Relaxed structures from a DFT study of an O vacancy holding one H in amorphous In-Ga-Zn oxide (In:Ga:Zn = 1:3:2)

They can include metastable forms and reference structures, such as a clean host or a free molecule. Learned potentials proposed many of the starting structures, and made any amorphous part.

A periodic cell (Ga36HIn12O95Zn24, charge +1), relaxed in HSE06:
168
Lattice="12.8171 0 0 0 12.8171 0 0 0 12.8171" pbc="T T T"
O 2.806 3.299 -0.001
Ga 3.282 10.263 0.148
O 12.508 10.747 0.343
O 2.839 12.023 0.392
O 4.891 9.423 0.541
Ga -0.001 5.071 0.694
O 11.627 6.449 0.678
Ga 9.69 0.52 0.825
Ga 2.907 5.022 0.794
O 6.342 7.074 0.762
Zn 4.46 7.552 0.906
O 6.004 12.234 0.933
O 12.547 3.219 0.995
Ga 4.343 2.654 1.209
In 0.341 8.942 1.228
Ga 9.398 9.08 1.224
Zn 6.306 10.337 1.456
O 8.292 1.304 1.622
Zn 7.772 3.325 1.634
O 2.383 9.526 1.603
O 4.36 4.449 1.722
O 9.028 7.315 1.69
Ga 12.481 12.14 1.661
O 1.426 5.362 1.777
O 11.08 9.098 2.019
Zn 2.675 0.08 2.094
Ga 6.656 0.67 2.067
O 8.167 10.15 2.057
O 10.745 12.634 2.209
O 6.037 2.446 2.268
Ga 7.318 7.043 2.314
O 0.729 0.611 2.558
O 3.493 1.719 2.564
Ga 0.091 2.346 2.61
O 3.787 6.883 2.55
In 10.971 6.934 2.61
O 8.866 4.25 2.947
O 0.474 7.74 2.888
O 11.704 5.048 3.026
O 6.563 5.498 3.03
O 5.035 10.502 3.081
Ga 3.228 10.16 3.195
O 0.035 10.979 3.195
O 11.185 2.205 3.34
Ga 4.678 5.441 3.396
Ga 2.241 7.405 3.388
Ga 10.497 3.871 3.648
Zn 0.694 5.115 3.708
O 2.678 11.825 3.742
O 6.15 0.384 3.812
O 7.245 8.203 3.761
O 1.009 3.215 3.902
Ga 8.203 9.769 3.905
Ga 10.761 0.5 3.991
In 11.473 9.674 4.095
Ga 5.674 2.226 4.2
Ga 7.666 4.736 4.301
O 10.524 7.787 4.396
O 2.701 8.895 4.372
In 2.797 2.422 4.454
O 4.441 3.755 4.455
O 2.219 5.964 4.54
Ga 5.604 11.554 4.459
Ga 0.915 12.153 4.462
O 9.694 10.565 4.67
O 7.188 3.047 4.918
O 7.186 10.827 5.019
O 9.344 0.654 5.133
O 4.939 6.32 5.081
O 12.102 0.034 5.155
O 1.784 0.899 5.434
O 10.125 4.035 5.439
Zn 6.497 7.439 5.384
O 4.605 1.487 5.75
O 7.773 5.905 5.657
O 12.74 5.774 5.811
Zn 11.548 7.364 5.922
Zn 1.617 9.217 5.902
O 12.4 9.161 5.963
O 4.738 11.318 6.048
In 8.839 2.422 6.096
O 1.37 11.15 6.159
In 8.648 11.789 6.179
Ga 1.681 6.054 6.292
In 3.104 12.435 6.389
In 4.588 4.957 6.5
Zn 12.784 1.173 6.672
O 2.549 4.52 6.934
In 11.61 4.476 6.925
O 6.519 8.47 7.024
O 7.492 1.138 7.139
Zn 8.905 5.666 7.101
O 2.086 7.672 7.072
Ga 5.732 1.876 7.152
Zn 5.767 10.214 7.257
Zn 12.482 10.592 7.298
O 11.351 2.418 7.398
O 5.787 3.682 7.508
O 10.64 6.576 7.508
O 8.968 3.634 7.817
O 10.112 11.253 7.773
O 7.417 11.224 7.915
O 1.372 1.805 8.015
O 4.597 6.407 8.23
Ga 1.695 3.583 8.332
O 12.596 12.473 8.255
Ga 3.31 7.813 8.447
O 0.161 4.591 8.495
O 3.021 12.323 8.481
In 6.477 7.301 8.645
O 4.019 9.535 8.573
O 5.466 1.253 8.846
O 7.907 5.832 8.813
Ga 10.202 2.688 8.851
Zn 7.086 4.037 8.895
Ga 10.906 7.87 8.908
O 12.188 9.257 8.991
Ga 8.78 10.495 8.973
Ga 10.91 12.413 8.984
Ga 1.387 0.235 9.091
In 7.484 0.732 9.235
O 9.217 8.683 9.214
O 9.763 0.949 9.339
Zn 3.963 0.81 9.801
O 2.764 3.788 9.824
H 11.562 10.323 9.785
Ga 3.386 10.822 9.826
O 2.581 6.897 9.877
Zn 3.956 5.374 9.976
Zn 9.447 5.624 10.007
O 7.633 2.661 10.172
O 11.203 6.621 10.234
O 10.368 3.886 10.264
Zn 12.335 4.774 10.323
O 1.518 11.296 10.288
O 11.322 11.147 10.372
Zn 0.683 9.564 10.486
O 6.35 7.715 10.629
O 2.199 1.091 10.651
O 5.66 4.787 10.699
O 4.546 12.01 10.795
O 0.122 2.848 11.01
Zn 8.285 8.462 11.05
O 7.194 0.063 11.193
Ga 1.967 2.907 11.241
O 3.438 9.578 11.25
Ga 8.21 11.339 11.265
Zn 6.17 3.053 11.472
Ga 1.787 6.909 11.522
Zn 5.451 9.191 11.476
Zn 9.019 3.039 11.572
O 8.786 6.612 11.555
O 0.742 5.372 11.782
Zn 1.471 12.508 11.944
In 6.866 5.923 11.979
O 0.782 8.39 11.987
O 7.272 9.927 11.961
Ga 5.548 0.016 12.086
Zn 10.654 7.123 12.054
Ga 10.98 10.739 12.16
O 10.073 9.101 12.277
Ga 12.076 2.077 12.407
O 5.106 1.8 12.465
O 10.255 1.893 12.529
O 3.288 6.463 12.525
O 9.564 11.837 12.549
O 7.619 3.968 12.64
O 12.688 0.401 12.794

A periodic cell (Ga36HIn12O95Zn24, charge +1), relaxed in r2SCAN:
168
Lattice="12.8171 0 0 0 12.8171 0 0 0 12.8171" pbc="T T T"
O 0.099 0.443 0.021
Ga 3.347 10.284 0.112
O 3.297 12.181 0.348
O 12.364 10.771 0.357
O 4.976 9.433 0.458
O 11.706 6.567 0.641
Ga 0.038 5.13 0.65
Ga 2.899 5.104 0.72
O 6.394 7.077 0.711
O 6.31 12.118 0.844
Ga 9.845 0.675 0.938
Zn 4.516 7.536 0.857
O 12.652 3.261 0.96
In 0.273 8.913 1.079
Ga 9.382 8.982 1.205
Ga 4.328 2.758 1.271
O 2.305 9.731 1.513
O 8.331 1.37 1.599
Zn 7.789 3.39 1.635
O 4.321 4.561 1.742
O 9.024 7.227 1.679
Zn 6.194 10.154 1.722
Ga 12.553 12.126 1.66
O 1.45 5.46 1.757
O 8.118 10.102 1.949
Ga 6.7 0.719 2.038
O 11.041 9.078 1.991
Zn 2.742 0.17 2.136
O 10.831 12.647 2.237
O 6.064 2.494 2.254
Ga 7.313 6.997 2.308
O 0.791 0.629 2.573
O 3.51 1.819 2.646
Ga 0.145 2.371 2.585
In 10.977 6.92 2.596
O 3.849 7.046 2.552
O 0.456 7.81 2.829
O 11.724 5.031 2.94
O 8.866 4.304 2.954
O 6.522 5.502 3.057
O 4.936 10.515 3.105
Ga 3.106 10.204 3.182
O 0.09 10.993 3.191
O 11.201 2.228 3.258
Ga 2.214 7.424 3.313
Ga 4.607 5.526 3.435
Ga 10.509 3.887 3.629
O 6.077 0.379 3.722
Zn 0.693 5.127 3.679
O 7.221 8.233 3.711
O 2.704 11.893 3.758
O 0.999 3.24 3.923
Ga 8.245 9.773 3.866
Ga 10.823 0.532 3.994
In 11.514 9.654 4.04
Ga 5.648 2.237 4.178
Ga 7.641 4.728 4.317
O 2.628 8.912 4.331
O 2.306 5.932 4.415
O 10.495 7.76 4.385
O 4.483 3.799 4.474
Ga 5.581 11.568 4.471
Ga 0.918 12.174 4.481
In 2.792 2.519 4.593
O 9.725 10.578 4.596
O 7.195 3.018 4.902
O 7.206 10.871 4.918
O 9.332 0.675 5.01
O 4.907 6.382 5.12
O 12.112 0.043 5.179
O 10.145 4.06 5.422
Zn 6.491 7.47 5.358
O 1.774 0.931 5.471
O 4.638 1.48 5.738
O 0.015 5.753 5.713
O 7.697 5.871 5.715
Zn 11.592 7.323 5.864
O 12.425 9.11 5.873
Zn 1.606 9.203 5.923
In 8.881 2.401 6.072
O 1.363 11.139 6.129
O 4.762 11.319 6.074
In 8.653 11.838 6.14
Ga 1.794 6.005 6.192
In 3.094 12.425 6.381
In 4.728 4.924 6.509
Zn 12.806 1.129 6.735
O 2.626 4.422 6.809
In 11.695 4.467 6.892
O 2.186 7.617 6.984
O 6.557 8.501 6.985
O 7.589 1.033 7.09
Ga 5.837 1.787 7.121
Zn 8.947 5.572 7.072
Zn 5.749 10.21 7.319
Zn 12.359 10.523 7.266
O 11.396 2.412 7.354
O 10.699 6.456 7.43
O 5.856 3.591 7.537
O 10.219 11.201 7.661
O 8.989 3.569 7.818
O 7.449 11.184 7.905
O 1.43 1.777 8.055
O 4.696 6.371 8.226
Ga 1.784 3.562 8.287
O 12.62 12.459 8.267
O 0.273 4.604 8.449
Ga 3.365 7.76 8.393
O 3 12.247 8.465
In 6.599 7.282 8.582
O 4.063 9.488 8.582
O 12.32 9.098 8.721
O 5.573 1.093 8.782
Ga 10.252 2.606 8.824
O 7.957 5.753 8.82
Ga 11.024 7.803 8.794
Ga 8.895 10.405 8.847
Zn 7.164 3.935 8.914
Ga 1.393 0.2 9.129
O 9.278 8.565 9.077
Ga 10.956 12.26 9.075
In 7.571 0.521 9.28
O 9.822 0.872 9.329
Zn 4.034 0.718 9.674
O 2.874 3.789 9.764
O 2.668 6.858 9.841
Ga 3.305 10.743 9.804
Zn 4.046 5.364 9.98
Zn 9.531 5.566 9.964
O 7.686 2.552 10.185
O 10.45 3.832 10.23
O 11.275 6.575 10.168
Zn 12.428 4.761 10.277
Zn 0.21 9.842 10.384
O 1.523 11.346 10.364
O 11.421 11.165 10.489
O 6.475 7.724 10.604
H 7.212 10.489 10.623
O 2.362 1.1 10.654
O 4.519 11.893 10.724
O 5.694 4.703 10.756
Zn 8.431 8.427 10.908
O 0.246 2.855 10.958
Ga 2.096 2.914 11.188
O 6.928 0.15 11.282
O 3.392 9.498 11.256
Ga 1.766 7.05 11.42
Zn 5.296 8.99 11.352
Zn 6.241 2.914 11.498
Zn 9.102 2.991 11.528
O 8.879 6.587 11.518
O 7.211 10.13 11.539
O 0.788 5.444 11.744
O 0.664 8.491 11.827
In 6.962 5.871 11.947
Zn 10.75 7.138 11.96
Zn 1.66 12.563 11.962
Ga 10.826 10.797 12.137
O 9.933 9.121 12.233
Ga 5.11 12.804 12.201
Ga 12.235 2.088 12.376
Ga 7.705 11.756 12.363
O 10.402 1.911 12.523
O 3.254 6.591 12.501
O 5.077 1.795 12.603
O 7.698 3.919 12.618
O 9.471 11.934 12.747
O 2.846 3.368 12.797

A periodic cell (Ga36HIn12O95Zn24, charge +1), relaxed in HSE06:
168
Lattice="12.8171 0 0 0 12.8171 0 0 0 12.8171" pbc="T T T"
O 0.122 0.44 0.017
Ga 3.361 10.282 0.099
O 3.296 12.17 0.323
O 4.975 9.409 0.432
O 12.335 10.789 0.369
Ga 0.021 5.115 0.64
O 11.624 6.476 0.627
Ga 2.882 5.097 0.726
O 6.389 7.046 0.732
Zn 4.512 7.519 0.875
O 6.282 12.098 0.889
Ga 9.825 0.678 0.957
O 12.644 3.253 0.951
In 0.285 8.959 1.073
Ga 9.39 8.946 1.193
Ga 4.331 2.761 1.271
O 2.302 9.74 1.486
O 8.3 1.342 1.614
Zn 7.775 3.364 1.642
O 9.025 7.212 1.703
Zn 6.175 10.129 1.718
Ga 12.537 12.137 1.668
O 4.287 4.55 1.772
O 1.427 5.423 1.752
O 8.107 10.052 1.9
Ga 6.656 0.729 2.047
O 11.049 9.058 1.971
Zn 2.706 0.152 2.089
O 10.825 12.662 2.249
O 6.046 2.501 2.288
Ga 7.316 6.97 2.319
O 0.766 0.636 2.565
O 3.436 1.817 2.567
Ga 0.127 2.375 2.57
In 11 6.913 2.58
O 3.854 7.026 2.577
O 0.473 7.79 2.757
O 8.858 4.271 2.96
O 11.713 5.031 2.967
O 6.521 5.481 3.077
O 4.898 10.467 3.077
O 11.193 2.237 3.249
Ga 3.076 10.188 3.167
O 0.073 11 3.197
Ga 2.208 7.408 3.303
Ga 4.606 5.488 3.444
Ga 10.5 3.886 3.636
O 5.951 0.386 3.69
Zn 0.683 5.114 3.68
O 7.207 8.216 3.706
O 2.688 11.885 3.703
Ga 8.227 9.758 3.812
O 0.974 3.229 3.918
Ga 10.853 0.556 4
In 11.512 9.646 4.022
Ga 5.669 2.199 4.264
Ga 7.644 4.679 4.32
O 2.579 8.906 4.31
O 2.276 5.933 4.418
O 10.555 7.752 4.362
Ga 5.536 11.549 4.415
In 2.768 2.478 4.484
O 4.459 3.705 4.504
Ga 0.942 12.166 4.489
O 9.714 10.514 4.577
O 7.227 10.99 4.698
O 7.228 2.978 4.938
O 9.37 0.68 5.026
O 4.899 6.259 5.143
O 12.152 0.078 5.172
Zn 6.478 7.378 5.324
O 1.843 0.928 5.447
O 10.153 4.041 5.428
O 0.006 5.78 5.747
O 7.739 5.85 5.675
O 4.736 1.399 5.846
Zn 11.606 7.368 5.886
Zn 1.61 9.236 5.933
O 12.424 9.165 5.864
O 4.715 11.225 5.996
In 8.67 11.806 6.043
In 8.926 2.386 6.124
O 1.409 11.172 6.122
Ga 1.789 6.026 6.194
In 3.152 12.447 6.379
In 4.691 4.836 6.554
Zn 0.002 1.141 6.742
O 2.602 4.462 6.847
In 11.675 4.503 6.887
O 2.18 7.632 6.986
O 6.401 8.333 6.973
Zn 8.949 5.632 7.067
O 7.694 1.015 7.181
Ga 5.934 1.725 7.211
Zn 5.713 10.094 7.2
O 11.422 2.448 7.344
Zn 12.31 10.56 7.266
O 10.666 6.549 7.443
O 7.49 10.893 7.515
O 5.895 3.556 7.553
O 10.248 11.308 7.671
O 9.065 3.605 7.837
O 1.446 1.791 8.036
Ga 1.753 3.577 8.291
O 4.633 6.31 8.256
O 12.66 12.477 8.28
Ga 3.337 7.743 8.409
O 0.229 4.596 8.456
O 3.053 12.266 8.454
In 6.513 7.21 8.606
O 4.043 9.467 8.588
O 12.311 9.139 8.709
O 7.952 5.768 8.81
Ga 10.955 7.918 8.81
Ga 8.799 10.604 8.779
O 5.698 1.076 8.887
Ga 10.34 2.659 8.854
Zn 7.255 3.897 8.88
Ga 1.442 0.216 9.104
O 9.276 8.786 9.146
Ga 10.999 12.31 9.097
In 7.714 0.501 9.428
O 9.981 0.97 9.456
Zn 4.103 0.682 9.674
O 2.843 3.798 9.761
Ga 3.318 10.742 9.799
O 2.648 6.872 9.87
Zn 4.019 5.35 10.015
Zn 9.531 5.612 9.958
O 7.742 2.568 10.215
O 11.23 6.665 10.15
O 10.477 3.897 10.257
Zn 12.42 4.789 10.285
O 1.546 11.354 10.334
Zn 0.203 9.87 10.373
O 11.404 11.178 10.5
O 2.397 1.1 10.629
O 6.462 7.747 10.589
H 7.224 10.605 10.622
O 4.547 11.868 10.747
O 5.67 4.724 10.826
Zn 8.404 8.454 10.892
O 0.255 2.843 10.969
Ga 2.101 2.9 11.181
O 3.383 9.504 11.249
Zn 5.294 9.021 11.326
O 6.927 0.214 11.41
Ga 1.745 7.066 11.44
Zn 6.268 2.923 11.505
O 8.845 6.615 11.508
O 7.232 10.18 11.504
Zn 9.143 3.023 11.557
O 0.754 5.47 11.742
O 0.644 8.508 11.837
Zn 1.671 12.572 11.93
In 6.966 5.869 11.968
Zn 10.733 7.156 11.957
Ga 10.809 10.807 12.142
O 9.925 9.131 12.234
Ga 5.117 12.814 12.221
Ga 12.238 2.071 12.376
Ga 7.69 11.761 12.426
O 3.216 6.6 12.534
O 5.076 1.807 12.619
O 10.409 1.912 12.56
O 7.717 3.932 12.635
O 2.859 3.388 12.771
O 9.461 11.936 12.768
